Relaxed crystal structures

CdAlSbTe (Pmm2), no spin, relaxed in r2SCAN+rVV10:
{"group": "Pmm2", "cell": {"a": 4.453, "b": 31.709, "c": 6.286}, "sites": [["Cd", "1a", 0, 0, 0], ["Te", "1c", 0.5, 0, 0.2668], ["Cd", "2h", 0.5, 0.075, 0.5016], ["Te", "2g", 0, 0.0757, 0.7684], ["Cd", "2g", 0, 0.1511, 0.0037], ["Te", "2h", 0.5, 0.1504, 0.2699], ["Cd", "2h", 0.5, 0.2293, 0.4787], ["Te", "2g", 0, 0.2261, 0.7574], ["Al", "2g", 0, 0.2981, -0.0253], ["Sb", "2h", 0.5, 0.2979, 0.2096], ["Al", "2h", 0.5, 0.3649, 0.4635], ["Sb", "2g", 0, 0.3639, 0.7072], ["Al", "2g", 0, 0.4319, -0.0363], ["Sb", "2h", 0.5, 0.4325, 0.2085], ["Al", "1d", 0.5, 0.5, 0.4638], ["Sb", "1b", 0, 0.5, 0.7089]]}
